Relaxed surfaces of Y11Fe12C18 (I-43m)

Miller indices refer to the conventional cell with roughly a = 10.2 Å. A slab's termination, or an adsorbate's site, needn't be the most stable one. Unless it was free, the lattice is the bulk crystal's, which may come from another functional.

A (100) slab (54 C, 36 Fe and 33 Y atoms), relaxed in r2SCAN with the first 41 atoms held:
123
Lattice="10.1467 0 0 -0.0332 10.1467 0 0 0 29.2363" pbc="T T F"
Y 7.134 3.003 12.723
Y 2.93 7.193 12.731
Fe 9.316 0.828 12.968
Fe 0.763 9.354 12.99
C 7.528 0.433 13.131
C 9.705 2.617 13.131
C 0.381 7.572 13.109
C 2.543 9.741 13.109
Y 5.049 0.028 13.171
C 4.631 2.522 13.227
C 2.458 4.669 13.21
Y 10.102 5.098 13.171
C 7.607 5.507 13.227
C 5.453 7.674 13.21
Fe 4.229 4.289 13.398
Fe 5.839 5.904 13.398
Y 2.06 2.115 13.615
Y 8.005 8.08 13.615
Fe 7.35 0.835 14.898
Fe 9.302 2.794 14.898
Fe 0.763 7.459 14.891
Fe 2.657 9.36 14.891
C 5.034 5.096 15.036
C 7.531 2.607 15.278
C 2.543 7.579 15.278
C 4.334 0.027 15.702
C 5.712 0.025 15.7
Y 10.099 0.047 15.722
Y 5.029 2.569 15.708
C 10.107 4.434 15.7
Y 2.487 5.106 15.711
Y 7.561 5.109 15.708
C 10.1 5.812 15.702
Y 5.016 7.643 15.711
C 2.534 2.627 16.117
C 7.495 7.605 16.117
C 5.027 5.103 16.414
Fe 2.701 0.84 16.512
Fe 0.765 2.799 16.513
Fe 9.282 7.443 16.512
Fe 7.317 9.372 16.513
Y 8.123 2.017 7.773
Y 1.97 8.15 7.774
C 5.507 2.488 8.025
Fe 5.897 4.236 8.016
C 7.644 4.631 8.025
C 2.437 5.478 8.017
Fe 4.203 5.924 7.973
C 4.643 7.692 8.017
Y 5.064 0.01 8.121
C 2.515 0.427 8.135
C 0.392 2.53 8.134
Y 10.12 5.082 8.121
C 9.695 7.63 8.135
C 7.585 9.746 8.134
Fe 0.799 0.82 8.364
Fe 9.296 9.345 8.364
Y 2.903 2.954 8.497
Y 7.169 7.234 8.497
Fe 5.857 2.342 9.814
Fe 7.79 4.282 9.814
Fe 2.293 5.891 9.802
Fe 4.23 7.835 9.802
C 10.139 0.008 9.941
C 7.651 2.487 10.187
C 2.427 7.695 10.186
Y 2.521 0.025 10.647
Y 7.595 0.007 10.648
C 5.064 0.712 10.617
Y 10.131 2.552 10.648
C 0.647 5.082 10.621
Y 5.044 5.087 10.648
C 9.418 5.08 10.617
Y 10.097 7.626 10.647
C 5.033 9.483 10.621
C 2.468 2.526 11.015
C 7.595 7.671 11.015
C 10.138 0.009 11.322
Fe 4.242 2.355 11.441
Fe 2.288 4.286 11.436
Fe 7.773 5.897 11.441
Fe 5.835 7.845 11.436
Y 7.998 2.142 17.789
Y 2.029 8.092 17.781
Fe 5.827 4.306 18.04
Fe 4.197 5.93 18.084
C 5.454 2.539 18.208
C 7.592 4.684 18.208
C 2.414 5.528 18.216
C 4.593 7.715 18.216
Y 5.029 0.042 18.251
C 2.543 0.436 18.319
C 0.365 2.641 18.31
Y 10.088 5.118 18.251
C 9.686 7.603 18.319
C 7.474 9.773 18.31
Fe 0.759 0.85 18.362
Fe 9.266 9.385 18.362
Y 2.93 3.022 18.669
Y 7.102 7.207 18.669
C 10.097 0.05 19.948
Fe 5.861 2.387 20.002
Fe 7.745 4.278 20.002
Fe 2.274 5.956 20.009
Fe 4.165 7.853 20.009
C 7.644 2.495 20.306
C 2.384 7.737 20.317
Y 2.462 0.048 20.72
Y 7.588 0.044 20.715
Y 10.094 2.558 20.715
Y 10.074 7.684 20.72
C 5.069 0.728 20.806
Y 5.017 5.113 20.815
C 9.402 5.076 20.806
C 0.609 5.159 20.814
C 4.957 9.521 20.814
C 2.404 2.509 21.155
C 7.613 7.734 21.155
C 10.1 0.047 21.283
Fe 4.166 2.348 21.549
Fe 7.779 5.973 21.549
Fe 2.234 4.267 21.561
Fe 5.854 7.898 21.561

A (100) slab (54 C, 36 Fe and 33 Y atoms, net moment 2.2 μB), relaxed in r2SCAN with the first 41 atoms held:
123
Lattice="10.1467 0 0 -0.0332 10.1467 0 0 0 29.2439" pbc="T T F"
Fe 5.836 2.403 12.723
Fe 7.73 4.303 12.723
Fe 2.244 5.925 12.73
Fe 4.196 7.883 12.73
C 10.107 0.04 12.869
C 7.616 2.523 13.111
C 2.425 7.697 13.111
Y 7.561 0.049 13.543
Y 2.487 0.052 13.54
C 5.027 0.755 13.535
Y 10.089 2.586 13.543
C 0.606 5.115 13.533
C 9.375 5.117 13.535
Y 10.069 7.659 13.54
C 5.001 9.524 13.533
Y 4.993 5.137 13.555
C 2.422 2.548 13.949
C 7.574 7.717 13.949
C 10.1 0.046 14.246
Fe 4.209 2.386 14.345
Fe 2.244 4.315 14.346
Fe 7.741 5.93 14.345
Fe 5.805 7.889 14.346
Y 7.1 3.036 15.629
Y 2.897 7.226 15.637
Fe 9.282 0.861 15.874
Fe 0.729 9.387 15.896
C 7.495 0.466 16.037
C 9.672 2.65 16.037
C 0.347 7.605 16.015
C 2.509 9.774 16.015
Y 5.016 0.061 16.077
C 4.598 2.555 16.133
C 2.425 4.702 16.116
Y 10.069 5.131 16.077
C 7.574 5.54 16.133
C 5.42 7.707 16.116
Fe 4.196 4.322 16.304
Fe 5.805 5.937 16.304
Y 2.027 2.148 16.521
Y 7.972 8.113 16.521
Fe 0.797 7.409 7.749
Fe 2.707 9.325 7.749
Fe 7.306 0.917 7.757
Fe 9.22 2.838 7.757
C 5.001 5.129 7.988
C 7.455 2.683 8.065
C 2.561 7.561 8.081
C 5.706 0.015 8.413
Y 10.101 0.045 8.443
C 4.346 0.075 8.428
C 10.117 4.441 8.413
C 10.053 5.8 8.428
Y 4.995 2.618 8.528
Y 2.509 5.102 8.529
Y 7.512 5.143 8.528
Y 5.02 7.621 8.529
C 2.572 2.676 8.923
C 7.446 7.566 8.923
Fe 2.688 0.885 9.262
Fe 0.792 2.778 9.253
C 5.029 5.101 9.323
Fe 9.237 7.456 9.262
Fe 7.338 9.346 9.253
Y 7.998 2.142 10.545
Y 2.02 8.101 10.561
C 5.435 2.525 10.93
Fe 5.82 4.312 10.902
C 7.606 4.703 10.93
C 2.41 5.52 10.938
Fe 4.203 5.925 10.903
C 4.602 7.718 10.938
Y 5.026 0.057 10.996
C 0.374 2.615 11.031
Y 10.073 5.12 10.996
C 7.499 9.764 11.031
C 2.541 0.465 11.053
C 9.657 7.604 11.053
Fe 0.768 0.846 11.209
Fe 9.27 9.376 11.209
Y 2.919 3.029 11.471
Y 7.094 7.218 11.471
Fe 7.328 0.867 17.809
Fe 9.27 2.815 17.809
Fe 0.725 7.489 17.802
Fe 2.627 9.398 17.802
C 4.996 5.134 17.949
C 7.507 2.631 18.216
C 2.497 7.625 18.201
C 4.298 0.06 18.609
C 5.673 0.064 18.614
Y 10.066 0.081 18.63
Y 5.002 2.6 18.601
C 10.068 4.474 18.614
Y 2.452 5.147 18.606
Y 7.53 5.136 18.601
C 10.068 5.848 18.609
Y 4.975 7.678 18.606
C 2.53 2.671 19.048
C 7.45 7.608 19.048
C 4.996 5.134 19.33
Fe 2.662 0.865 19.441
Fe 0.733 2.823 19.429
Fe 9.257 7.482 19.441
Fe 7.293 9.405 19.429
Y 7.922 2.217 20.8
Y 2.048 8.073 20.76
Fe 5.809 4.324 20.882
Fe 4.178 5.949 20.893
Y 4.997 0.057 21.128
C 5.419 2.612 21.117
C 7.519 4.719 21.117
Y 10.073 5.15 21.128
C 2.461 5.548 21.11
C 4.574 7.667 21.11
C 2.529 0.467 21.244
C 0.334 2.66 21.223
C 9.655 7.616 21.244
C 7.455 9.804 21.223
Fe 0.774 0.914 21.291
Fe 9.202 9.369 21.291
Y 2.996 3.126 21.466
Y 6.998 7.14 21.466

A (211) slab (54 C, 36 Fe and 33 Y atoms, net moment 1.4 μB), relaxed in r2SCAN with the first 47 atoms held:
123
Lattice="8.7777 0 0 -0.0383 14.373 0 0 0 28.5906" pbc="T T F"
C 6.137 12.788 11.94
C 6.166 1.47 11.962
Y 1.477 5.324 12.102
Y 1.464 8.915 12.101
C 5.639 4.994 12.211
C 5.606 9.265 12.199
Fe 5.441 14.308 12.66
Y 4.151 2.896 12.769
C 0.427 3.028 12.84
Y 4.133 11.334 12.775
C 0.377 11.192 12.857
Fe 4.284 5.978 12.969
Fe 4.291 8.275 12.987
Fe 1.371 1.3 13.167
Fe 1.324 12.919 13.179
C 8.408 4.004 13.399
C 0.301 7.104 13.429
C 8.366 10.213 13.42
C 0.172 14.29 13.507
Fe 6.531 4.587 13.745
Fe 6.48 9.618 13.762
C 3.123 4.987 13.993
C 3.107 9.258 13.969
Fe 3.58 14.303 13.978
Y 7.342 1.721 14.168
Y 7.313 12.503 14.172
C 2.726 1.46 14.398
Fe 8.392 5.728 14.404
Fe 8.367 8.482 14.415
C 2.675 12.778 14.392
C 5.457 14.308 14.656
C 5.626 3.462 14.854
C 5.606 10.791 14.854
Y 1.487 3.514 15.203
Y 2.246 7.112 15.203
Y 5.873 7.089 15.216
Y 1.464 10.7 15.206
Fe 4.275 4.581 15.343
Fe 4.291 9.612 15.313
C 6.253 14.301 15.781
Y 1.199 14.296 15.93
C 0.311 5.585 16.08
C 0.301 8.641 16.102
Y 4.416 1.713 16.241
Y 4.391 12.495 16.242
C 8.558 2.063 16.339
C 8.552 12.165 16.351
Y 3.942 14.326 7.82
Y 7.286 1.753 8.119
C 2.631 2.006 8.105
C 2.652 12.314 8.131
Y 7.248 12.491 8.101
C 6.255 4.046 8.821
Y 1.206 4.1 8.78
Y 1.179 10.188 8.778
C 6.256 10.206 8.806
Fe 1.267 13.181 8.828
Fe 1.357 1.114 8.904
Fe 7.179 5.705 8.979
Fe 7.19 8.546 8.988
C 6.13 14.302 9.183
C 5.483 3.057 9.298
C 5.45 11.175 9.262
C 6.094 7.113 9.404
Fe 3.609 2.456 9.575
Fe 3.62 11.766 9.551
C 0.112 2.115 9.797
Fe 0.817 7.131 9.812
C 0.079 12.167 9.813
Y 4.471 5.339 10.087
Y 4.47 8.894 10.074
C 8.592 5.609 10.171
C 8.609 8.65 10.181
Fe 5.462 1.293 10.26
Fe 5.428 12.971 10.256
C 2.551 7.137 10.555
C 2.676 10.589 10.64
C 2.698 3.662 10.662
Y 7.339 3.529 11.101
Y 7.309 10.704 11.102
Y 2.886 14.304 11.077
Y 8.066 14.31 11.054
Fe 1.359 2.463 11.187
Fe 1.325 11.79 11.19
C 3.357 7.143 11.663
Y 7.123 7.115 11.732
Fe 8.272 7.109 16.709
Y 7.082 4.162 16.94
Y 7.074 10.045 16.93
C 3.343 3.993 17.023
C 3.336 10.187 17.01
Fe 7.25 1.057 17.104
Fe 7.227 13.146 17.136
Fe 4.203 8.446 17.329
Fe 4.213 5.742 17.356
C 2.566 3.009 17.609
C 3.019 7.093 17.633
C 2.561 11.176 17.585
C 3.287 14.281 17.557
Fe 0.692 2.395 17.873
Fe 0.699 11.795 17.876
C 6.055 2.096 18.132
Fe 6.368 7.089 18.184
C 6.027 12.109 18.152
Y 1.387 5.318 18.268
Y 1.375 8.872 18.275
C 5.522 5.513 18.505
C 5.565 8.693 18.451
Fe 2.6 1.263 18.562
Fe 2.579 12.917 18.552
C 8.2 7.087 18.769
C 8.596 3.54 18.888
C 8.598 10.681 18.911
Y 5.243 14.277 19.223
Fe 7.382 2.346 19.317
Y 4.491 3.412 19.298
Y 4.488 10.739 19.275
Fe 7.328 11.808 19.387
Y 0.129 14.26 19.39
C 0.412 7.093 19.576
C 3.451 1.39 20.148
C 3.428 12.772 20.123
Fe 2.695 14.249 20.743

A (110) slab (36 C, 24 Fe and 22 Y atoms, net moment 2.9 μB), relaxed in r2SCAN:
82
Lattice="8.7777 0 0 -2.9515 8.3073 0 0 0 29.7614" pbc="T T F"
C 5.701 8.1 7.941
Y 1.448 8.263 7.856
C -0.369 6.693 8.387
Y 1.096 1.646 8.497
C 6.112 1.49 8.638
Fe -2.173 6.724 8.617
Fe 7.155 0.025 8.835
C 2.983 6.967 9.068
C 5.61 5.409 9.354
Y 4.53 3.107 9.495
Y 1.322 5.24 9.518
C 3.226 0.951 9.697
C -0.234 3.272 9.761
Fe 7.221 2.083 10.022
Fe -0.4 7.579 9.976
Fe 4.151 6.01 10.105
C 2.5 3.586 11.242
C 3.255 4.732 11.234
Y 5.162 0.039 11.295
Fe 2.523 1.616 11.292
C 5.998 2.543 11.323
Fe 0.636 2.877 11.324
Y -1.707 4.875 11.276
C 0.303 6.55 11.309
Y 5.838 8.243 11.292
Fe 4.231 6.066 12.418
Fe 7.203 2.132 12.656
Fe -0.422 7.53 12.684
C 3.222 0.903 12.843
C -0.251 3.357 12.853
Y 4.376 3.134 13.085
Y 1.451 5.195 13.092
C 5.583 5.327 13.4
C 3.078 7.077 13.401
Fe 7.201 0.129 13.793
Fe -2.296 6.862 13.809
Y 1.206 1.717 14.262
C 6.249 1.808 14.377
C -0.405 6.523 14.411
C 2.683 3.823 14.806
Y 4.393 0.013 14.875
Y -1.471 4.166 14.887
C 5.596 7.977 14.955
C 5.459 2.37 15.351
C 0.384 5.962 15.385
Y 4.119 5.87 15.499
Fe 3.569 2.708 15.953
Fe 1.336 4.283 15.968
C 2.67 1.173 16.361
C 0.165 2.923 16.36
Y 7.316 1.042 16.669
Y -1.488 7.288 16.676
C 6.136 5.057 16.918
C 2.662 7.511 16.909
Fe 5.443 3.376 17.077
Fe 1.338 6.286 17.105
Fe 1.318 1.912 17.343
C 0.134 6.697 18.439
Fe 3.549 7.031 18.437
C 0.342 0.578 18.528
Y 4.158 0.722 18.485
C 6.168 2.397 18.452
Y 2.925 4.089 18.47
Y -0.703 4.192 18.466
Fe 5.436 5.77 18.469
C 5.413 7.74 18.52
Fe 1.238 1.856 19.656
Fe 1.357 6.237 19.74
Fe 5.465 3.425 19.786
C 2.679 7.425 20.001
C 6.139 5.105 20.064
Y 7.187 1.087 20.243
Y -1.335 7.261 20.266
C 2.697 1.255 20.407
C 0.069 2.814 20.694
Fe 1.29 4.179 20.927
Fe 3.692 2.571 21.145
C 0.247 5.643 21.123
Y 4.009 5.799 21.264
C 5.496 2.539 21.374
C 2.788 3.946 21.82
Y 7.312 4.11 21.906
